Relaxed structures from a DFT study of AlEt2Cl adsorbed on hydroxylated α-Al2O3(0001), with 15.3 bridging OH per nm²

They can include metastable forms and reference structures, such as a clean host or a free molecule. Learned potentials proposed many of the starting structures, and made any amorphous part.

The free adsorbate (AlC4ClH10), relaxed in r2SCAN+rVV10:
16
AlC4ClH10
Al 0.03 0.752 0.578
C -1.22 -1.845 1.192
C -0.936 -0.451 1.767
H -1.816 -1.792 0.278
H -1.767 -2.476 1.896
H -0.298 -2.372 0.936
H -0.372 -0.533 2.704
H -1.873 0.039 2.059
C 1.407 1.365 -1.984
C 0.615 0.296 -1.224
H 0.833 2.286 -2.094
H 2.326 1.632 -1.459
H 1.688 1.031 -2.986
H 1.195 -0.634 -1.158
H -0.279 0.009 -1.794
Cl 0.469 2.692 1.29

A slab (Al50C4ClH31O84), relaxed in r2SCAN+rVV10 with the first 35 atoms held:
170
Lattice="12.5758 0 0 -6.2879 10.891 0 0 0 28" pbc="T T F"
Al 0.001 0 5
Al 8.085 1.556 5
Al 3.594 3.112 5
Al -0.897 4.668 5
Al 7.187 6.224 5
Al 2.696 7.78 5
Al -1.796 9.335 5
O 11.002 0.59 5.137
O 1.299 1.069 5.137
O 3.871 1.453 5.137
O 6.511 2.146 5.137
O 9.383 2.625 5.137
O -0.621 3.009 5.137
O 2.019 3.702 5.137
O 4.892 4.181 5.137
O 7.464 4.565 5.137
O -2.472 5.258 5.137
O 0.401 5.737 5.137
O 2.972 6.121 5.137
O 5.612 6.814 5.137
O -4.091 7.293 5.137
O -1.519 7.677 5.137
O 1.121 8.369 5.137
O 3.994 8.848 5.137
O 6.565 9.233 5.137
O -3.37 9.925 5.137
O -0.498 10.404 5.137
O 2.074 10.789 5.137
Al 5.391 1.038 6.002
Al 0.899 2.594 6.002
Al 8.984 4.149 6.002
Al 4.492 5.705 6.002
Al 0.001 7.261 6.002
Al -4.49 8.817 6.002
Al 3.594 10.373 6.002
Al 2.695 0.52 6.281
Al 10.779 2.075 6.279
Al 6.289 3.632 6.283
Al 1.798 5.188 6.28
Al -2.695 6.741 6.283
Al 5.391 8.297 6.282
Al 0.901 9.854 6.28
O 4.276 0.063 7.286
O 6.785 0.555 7.282
O 9.597 0.932 7.275
O -0.219 1.623 7.274
O 2.3 2.113 7.278
O 5.102 2.485 7.283
O 7.868 3.177 7.279
O 10.381 3.672 7.276
O 0.613 4.045 7.277
O 3.379 4.733 7.277
O 5.892 5.225 7.279
O 8.699 5.602 7.278
O -1.114 6.291 7.28
O 1.4 6.781 7.277
O 4.21 7.154 7.278
O 6.972 7.846 7.28
O -3.092 8.346 7.288
O -0.28 8.716 7.281
O 2.481 9.398 7.278
O 4.993 9.893 7.275
O -4.77 10.268 7.285
Al 12.571 0 8.146
Al 8.087 1.554 8.15
Al -1.788 9.334 8.148
Al 3.591 3.114 8.151
Al -0.901 4.668 8.152
Al 7.188 6.224 8.154
Al 2.7 7.775 8.151
Al 5.39 1.039 8.614
Al 0.889 2.604 8.604
Al 8.979 4.149 8.613
Al 4.493 5.702 8.614
Al 0.004 7.258 8.611
Al -4.491 8.821 8.619
Al 3.59 10.368 8.611
O 1.09 0.965 9.44
O 8.36 0.118 9.455
O 11.18 0.473 9.463
O 3.871 1.648 9.486
O 6.696 2.036 9.461
O 9.197 2.517 9.462
O -0.626 3.233 9.46
O 2.21 3.589 9.451
O 4.708 4.064 9.465
O 7.464 4.789 9.465
O -2.289 5.145 9.464
O 0.216 5.629 9.465
O 2.973 6.339 9.463
O 5.798 6.698 9.467
O 8.301 7.189 9.463
O -1.523 7.901 9.452
O 1.313 8.254 9.46
O 3.812 8.739 9.464
O 6.566 9.456 9.466
O -3.176 9.84 9.51
O -0.696 10.303 9.497
Al 2.63 0.54 10.355
Al 10.777 2.07 10.389
Al 6.296 3.627 10.396
Al 1.801 5.177 10.388
Al -2.696 6.734 10.391
Al 5.392 8.292 10.393
Al 0.921 9.849 10.391
Al 12.541 0.012 10.72
Al 8.067 1.575 10.719
Al 3.583 3.126 10.726
Al -0.92 4.683 10.724
Al 7.166 6.241 10.728
Al 2.68 7.791 10.723
Al -1.791 9.323 10.715
O 2.452 1.984 11.537
O -0.248 8.853 11.543
O 6.925 0.443 11.566
O 9.602 1.092 11.561
O -0.427 1.54 11.612
H 0.313 2.17 11.629
O 5.12 2.644 11.568
O 7.664 3.091 11.626
O -2.051 3.554 11.601
O 0.623 4.202 11.564
O 3.169 4.642 11.625
O 6.038 5.108 11.606
O 8.707 5.776 11.575
O -1.322 6.205 11.619
O 1.551 6.661 11.608
H -0.567 6.815 11.641
O 4.219 7.316 11.569
O 6.766 7.767 11.62
O -2.943 8.233 11.574
H 7.514 8.386 11.644
O 2.277 9.312 11.622
O 5.141 9.775 11.613
O -4.762 10.465 11.575
H 4.931 0.583 11.683
H 8.419 3.703 11.66
H 3.921 5.258 11.66
H 3.025 9.932 11.665
O -2.089 10.83 11.851
H -1.694 3.283 12.45
H 1.932 6.379 12.443
H 7.2 0.218 12.458
H 9.767 1.31 12.479
H 2.497 1.832 12.49
H 5.259 2.883 12.485
H 0.79 4.439 12.476
H 6.401 4.836 12.452
H 8.874 6.02 12.486
H 4.387 7.562 12.478
H -2.638 7.991 12.453
H 0.003 8.915 12.465
H 5.52 9.511 12.455
H -4.7 10.798 12.481
Al -2.076 10.634 13.737
H -4.236 8.098 13.785
H 6.152 1.5 13.851
H -1.611 8.049 14.008
H 1.134 10.109 13.996
Cl 2.403 0.848 14.402
C 5.802 0.67 14.474
C -2.262 8.8 14.483
C -3.667 8.219 14.711
C 0.707 10.661 14.845
H -3.639 7.244 15.211
H 7.823 0.33 15.291
H -4.258 8.886 15.341
H 5.444 1.145 15.397
H -1.794 8.93 15.471
H 0.414 9.897 15.569

A slab (Al50C4ClH31O84), relaxed in r2SCAN+rVV10 with the first 35 atoms held:
170
Lattice="12.5758 0 0 -6.2879 10.891 0 0 0 28" pbc="T T F"
Al 0.001 0 5
Al 8.085 1.556 5
Al 3.594 3.112 5
Al -0.897 4.668 5
Al 7.187 6.224 5
Al 2.696 7.78 5
Al -1.796 9.335 5
O 11.002 0.59 5.137
O 1.299 1.069 5.137
O 3.871 1.453 5.137
O 6.511 2.146 5.137
O 9.383 2.625 5.137
O -0.621 3.009 5.137
O 2.019 3.702 5.137
O 4.892 4.181 5.137
O 7.464 4.565 5.137
O -2.472 5.258 5.137
O 0.401 5.737 5.137
O 2.972 6.121 5.137
O 5.612 6.814 5.137
O -4.091 7.293 5.137
O -1.519 7.677 5.137
O 1.121 8.369 5.137
O 3.994 8.848 5.137
O 6.565 9.233 5.137
O -3.37 9.925 5.137
O -0.498 10.404 5.137
O 2.074 10.789 5.137
Al 5.391 1.038 6.002
Al 0.899 2.594 6.002
Al 8.984 4.149 6.002
Al 4.492 5.705 6.002
Al 0.001 7.261 6.002
Al -4.49 8.817 6.002
Al 3.594 10.373 6.002
Al 2.698 0.519 6.281
Al 10.78 2.075 6.28
Al 6.288 3.631 6.28
Al 1.798 5.188 6.282
Al -2.694 6.744 6.279
Al 5.39 8.297 6.283
Al 0.899 9.853 6.281
O 4.277 0.064 7.279
O 6.789 0.558 7.274
O 9.603 0.934 7.285
O -0.216 1.619 7.285
O 2.295 2.111 7.281
O 5.105 2.488 7.277
O 7.866 3.178 7.274
O 10.384 3.67 7.277
O 0.611 4.04 7.283
O 3.377 4.732 7.279
O 5.89 5.227 7.277
O 8.698 5.601 7.278
O -1.114 6.289 7.277
O 1.4 6.781 7.278
O 4.208 7.158 7.279
O 6.971 7.846 7.279
O -3.091 8.337 7.275
O -0.282 8.711 7.278
O 2.481 9.401 7.281
O 4.991 9.901 7.285
O -4.772 10.271 7.282
Al 8.079 1.555 8.144
Al -0.901 4.671 8.149
Al -6.281 10.889 8.148
Al 3.595 3.109 8.153
Al 7.184 6.225 8.151
Al 2.698 7.779 8.154
Al -1.793 9.331 8.152
Al 5.385 1.033 8.613
Al 0.899 2.594 8.612
Al 8.974 4.161 8.603
Al 4.49 5.704 8.613
Al 0.002 7.259 8.613
Al -4.488 8.814 8.613
Al 3.593 10.374 8.618
O 9.178 2.525 9.441
O 6.554 9.453 9.45
O 8.36 0.122 9.459
O 11.2 0.497 9.503
O 1.101 0.972 9.494
O 3.867 1.672 9.464
O 6.69 2.031 9.464
O -0.629 3.206 9.482
O 2.209 3.586 9.461
O 4.706 4.072 9.463
O 7.461 4.788 9.462
O -2.283 5.144 9.459
O 0.216 5.621 9.458
O 2.974 6.344 9.464
O 5.796 6.701 9.465
O 8.303 7.184 9.464
O -1.516 7.894 9.463
O 1.309 8.254 9.466
O 3.812 8.747 9.47
O -3.176 9.81 9.457
O -0.677 10.295 9.464
Al 10.726 2.091 10.345
Al 2.713 0.508 10.399
Al 6.284 3.627 10.389
Al 1.808 5.182 10.389
Al -2.688 6.736 10.391
Al 5.39 8.29 10.402
Al 0.904 9.848 10.392
Al 8.054 1.571 10.716
Al 3.573 3.126 10.726
Al -0.9 4.688 10.722
Al 7.166 6.24 10.72
Al 2.674 7.792 10.729
Al -1.81 9.349 10.723
Al 6.293 10.871 10.715
O 9.625 1.121 11.532
O 0.642 4.194 11.529
O -4.736 10.411 11.518
O 6.948 0.443 11.615
O 2.439 1.994 11.605
O 5.114 2.65 11.566
O 7.664 3.097 11.617
O -2.035 3.543 11.557
H 8.391 3.741 11.618
O 3.173 4.648 11.624
O 6.034 5.11 11.599
O 8.706 5.76 11.575
O -1.319 6.196 11.627
O 1.54 6.662 11.599
O 4.215 7.33 11.576
O 6.765 7.759 11.617
O -2.939 8.216 11.603
O -0.269 8.876 11.569
O 2.278 9.321 11.618
O 5.155 9.792 11.622
H 3.039 9.925 11.633
O -2.206 10.872 11.622
H 4.835 0.594 11.654
H 0.45 2.139 11.65
H 3.927 5.26 11.66
H -0.566 6.811 11.666
H 7.513 8.378 11.652
O -0.305 1.52 11.818
H 7.32 0.178 12.46
H 9.745 1.353 12.459
H 2.773 1.705 12.459
H 5.279 2.878 12.48
H 10.552 3.438 12.508
H 0.822 4.327 12.459
H 6.389 4.847 12.451
H 8.845 6.059 12.474
H 1.874 6.383 12.454
H 4.382 7.583 12.485
H -2.576 7.962 12.455
H -0.106 9.123 12.479
H 5.519 9.549 12.482
H -4.614 10.479 12.469
Al -0.474 1.546 13.703
H 2.966 10.618 13.738
H -0.588 4.833 13.829
H 1.503 3.251 13.907
H 9.544 2.317 14.053
C 10.247 1.566 14.447
Cl -5.849 10.555 14.404
C 0.574 3.048 14.457
C 9.508 0.236 14.672
C -0.188 4.358 14.732
H 8.582 0.367 15.24
H 0.433 5.11 15.231
H 3.849 10.432 15.232
H 10.494 1.979 15.437
H 0.924 2.656 15.421
H -1.047 4.181 15.385

A slab (Al50C4ClH31O84), relaxed in r2SCAN+rVV10 with the first 35 atoms held:
170
Lattice="12.5758 0 0 -6.2879 10.891 0 0 0 28" pbc="T T F"
Al 0.001 0 5
Al 8.085 1.556 5
Al 3.594 3.112 5
Al -0.897 4.668 5
Al 7.187 6.224 5
Al 2.696 7.78 5
Al -1.796 9.335 5
O 11.002 0.59 5.137
O 1.299 1.069 5.137
O 3.871 1.453 5.137
O 6.511 2.146 5.137
O 9.383 2.625 5.137
O -0.621 3.009 5.137
O 2.019 3.702 5.137
O 4.892 4.181 5.137
O 7.464 4.565 5.137
O -2.472 5.258 5.137
O 0.401 5.737 5.137
O 2.972 6.121 5.137
O 5.612 6.814 5.137
O -4.091 7.293 5.137
O -1.519 7.677 5.137
O 1.121 8.369 5.137
O 3.994 8.848 5.137
O 6.565 9.233 5.137
O -3.37 9.925 5.137
O -0.498 10.404 5.137
O 2.074 10.789 5.137
Al 5.391 1.038 6.002
Al 0.899 2.594 6.002
Al 8.984 4.149 6.002
Al 4.492 5.705 6.002
Al 0.001 7.261 6.002
Al -4.49 8.817 6.002
Al 3.594 10.373 6.002
Al 2.695 0.518 6.282
Al 10.78 2.074 6.282
Al 6.291 3.631 6.28
Al 1.797 5.187 6.281
Al -2.695 6.743 6.279
Al 5.391 8.299 6.283
Al 0.899 9.855 6.28
O 4.276 0.068 7.28
O 6.79 0.558 7.277
O 9.6 0.931 7.278
O -0.215 1.623 7.28
O 2.297 2.123 7.287
O 5.11 2.493 7.281
O 7.87 3.175 7.279
O 10.382 3.669 7.276
O 0.619 4.045 7.285
O 3.377 4.73 7.286
O 5.887 5.223 7.282
O 8.698 5.599 7.275
O -1.117 6.29 7.274
O 1.401 6.78 7.278
O 4.204 7.152 7.283
O 6.97 7.844 7.279
O -3.093 8.339 7.276
O -0.285 8.713 7.277
O 2.48 9.4 7.277
O 4.993 9.893 7.279
O -4.775 10.269 7.278
Al 3.601 3.111 8.148
Al -0.904 4.668 8.146
Al 0.002 0.001 8.154
Al 8.089 1.551 8.152
Al 7.189 6.221 8.151
Al 2.693 7.782 8.151
Al -1.799 9.336 8.152
Al 5.394 1.034 8.611
Al 0.898 2.597 8.619
Al 8.979 4.145 8.611
Al 4.492 5.706 8.614
Al -0.009 7.272 8.604
Al -4.495 8.816 8.613
Al 3.595 10.369 8.614
O 0.191 5.633 9.44
O 8.363 0.115 9.463
O 11.188 0.475 9.468
O 1.114 0.965 9.463
O 3.866 1.678 9.452
O 6.703 2.031 9.461
O 9.202 2.515 9.465
O -0.62 3.232 9.466
O 2.213 3.617 9.509
O 4.695 4.079 9.497
O 7.462 4.785 9.457
O -2.294 5.141 9.463
O 2.972 6.315 9.485
O 5.798 6.703 9.461
O 8.299 7.184 9.462
O -1.524 7.901 9.459
O 1.311 8.257 9.452
O 3.81 8.732 9.465
O 6.566 9.456 9.466
O -3.188 9.813 9.464
O -0.682 10.297 9.465
Al 2.694 0.511 10.392
Al 10.782 2.068 10.394
Al 6.311 3.625 10.394
Al 1.731 5.208 10.355
Al -2.697 6.738 10.389
Al 5.398 8.293 10.395
Al 0.903 9.845 10.388
Al 12.555 0.017 10.728
Al 8.07 1.567 10.724
Al 3.598 3.099 10.713
Al -0.933 4.68 10.72
Al 7.169 6.242 10.72
Al 2.684 7.793 10.726
Al -1.818 9.351 10.723
O 5.141 2.63 11.544
O 1.553 6.651 11.538
O 6.941 0.437 11.609
H 4.823 0.592 11.641
O 9.609 1.092 11.569
O -0.421 1.542 11.623
O 2.444 2.011 11.572
H 0.329 2.16 11.646
O 7.666 3.087 11.626
O -2.045 3.551 11.613
O 0.628 4.242 11.575
O 6.029 5.109 11.57
O 8.706 5.761 11.562
O -1.324 6.208 11.612
H -0.584 6.838 11.628
O 4.222 7.309 11.565
O 6.766 7.759 11.625
O -2.95 8.222 11.601
O -0.275 8.869 11.564
O 2.271 9.309 11.626
O 5.139 9.774 11.607
O -4.767 10.443 11.575
O -2.221 10.874 11.618
H 8.414 3.708 11.668
H 4.027 5.256 11.678
H 7.521 8.371 11.659
H 3.024 9.924 11.66
O 3.299 4.608 11.847
H 7.322 0.155 12.444
H -2.59 7.951 12.45
H 9.778 1.336 12.479
H 2.747 1.772 12.452
H 5.392 2.701 12.465
H -1.666 3.286 12.455
H 0.69 4.573 12.481
H 6.301 4.893 12.466
H 8.871 5.984 12.478
H 1.601 6.5 12.491
H 4.362 7.541 12.484
H -0.109 9.107 12.476
H 5.503 9.502 12.452
H -4.599 10.686 12.486
Al 3.316 4.405 13.728
H 1.168 1.864 13.811
H 5.255 6.186 13.875
H 3.793 1.825 13.965
H 5.766 4.6 14.391
C 4.924 5.312 14.448
Cl 1.512 5.505 14.405
C 3.155 2.568 14.469
C 1.759 1.974 14.726
H 1.805 0.994 15.211
H 1.18 2.63 15.379
H 3.651 2.684 15.444
C 4.742 5.712 15.921
H 3.962 6.469 16.028
H 5.658 6.116 16.363
H 4.437 4.862 16.538

The free adsorbate (AlC4ClH10), relaxed in r2SCAN+rVV10:
16
AlC4ClH10
Al -0.55 0.735 -0.261
C 2.329 0.859 0.334
C 1.133 1.705 -0.12
H 2.165 0.429 1.325
H 3.25 1.444 0.386
H 2.515 0.023 -0.344
H 1.343 2.17 -1.091
H 0.984 2.554 0.558
C -2.157 -1.761 -0.089
C -0.748 -1.177 0.051
H -2.853 -1.299 0.613
H -2.564 -1.59 -1.087
H -2.174 -2.839 0.092
H -0.054 -1.691 -0.628
H -0.344 -1.391 1.05
Cl -2.276 1.832 -0.788
